Relaxed surfaces of LaCu5 (P6/mmm)

Miller indices refer to the conventional cell with roughly a = 5.1 Å, c = 4.1 Å. A slab's termination, or an adsorbate's site, needn't be the most stable one. Unless it was free, the lattice is the bulk crystal's, which may come from another functional.

A (0001) slab (10 Cu and 2 La atoms), relaxed in r2SCAN with the first 6 atoms held:
12
Lattice="5.1564 0 0 -2.5782 4.4655 0 0 0 21.7176" pbc="T T F"
Cu 2.578 0 6.649
Cu -1.289 2.233 6.649
Cu 1.289 2.233 6.649
La 0 0 8.596
Cu 2.578 1.489 8.596
Cu 0 2.977 8.596
Cu 2.578 0 10.601
Cu -1.289 2.233 10.601
Cu 1.289 2.233 10.601
Cu 2.578 1.489 12.562
Cu 0 2.977 12.562
La 0 0 12.909

A (0001) slab (10 Cu and 2 La atoms), relaxed in r2SCAN with the first 6 atoms held:
12
Lattice="5.1564 0 0 -2.5782 4.4655 0 0 0 21.7176" pbc="T T F"
La 0 0 6.293
Cu 2.578 1.489 6.634
Cu 0 2.977 6.634
Cu 2.578 0 8.596
Cu -1.289 2.233 8.596
Cu 1.289 2.233 8.596
Cu 2.578 1.489 10.586
Cu 0 2.977 10.586
La 0 0 10.662
Cu 2.578 0 12.549
Cu -1.289 2.233 12.549
Cu 1.289 2.233 12.549

A (0001) slab with H added as an adsorbate (10 Cu, 1 H and 2 La atoms), relaxed in r2SCAN with the first 6 atoms held:
13
Lattice="5.1564 0 0 -2.5782 4.4655 0 0 0 21.7176" pbc="T T F"
Cu 2.578 0 6.649
Cu -1.289 2.233 6.649
Cu 1.289 2.233 6.649
La 0 0 8.596
Cu 2.578 1.489 8.596
Cu 0 2.977 8.596
Cu 2.578 0 10.632
Cu -1.289 2.233 10.558
Cu 1.289 2.233 10.632
Cu 2.558 1.477 12.603
Cu 0.02 2.989 12.603
La 0 0 12.901
H -1.289 2.233 13.493

A (0001) slab with H added as an adsorbate (10 Cu, 1 H and 2 La atoms), relaxed in r2SCAN with the first 6 atoms held:
13
Lattice="5.1564 0 0 -2.5782 4.4655 0 0 0 21.7176" pbc="T T F"
Cu 2.578 0 6.649
Cu -1.289 2.233 6.649
Cu 1.289 2.233 6.649
La 0 0 8.596
Cu 2.578 1.489 8.596
Cu 0 2.977 8.596
Cu -1.274 2.242 10.616
Cu 1.266 2.228 10.608
Cu -0.016 4.448 10.608
Cu 2.593 1.497 12.521
Cu -0.053 2.946 12.63
La 2.506 4.424 12.989
H 0.443 3.233 14.073

A (0001) slab with H added as an adsorbate (10 Cu, 1 H and 2 La atoms), relaxed in r2SCAN with the first 6 atoms held:
13
Lattice="5.1564 0 0 -2.5782 4.4655 0 0 0 21.7176" pbc="T T F"
Cu 2.578 0 6.649
Cu -1.289 2.233 6.649
Cu 1.289 2.233 6.649
La 0 0 8.596
Cu 2.578 1.489 8.596
Cu 0 2.977 8.596
Cu -1.273 2.242 10.61
Cu 1.273 2.242 10.61
Cu 0 4.447 10.61
Cu 2.578 1.489 12.511
Cu 0 2.977 12.616
La 0 0 12.994
H 0 2.977 14.151
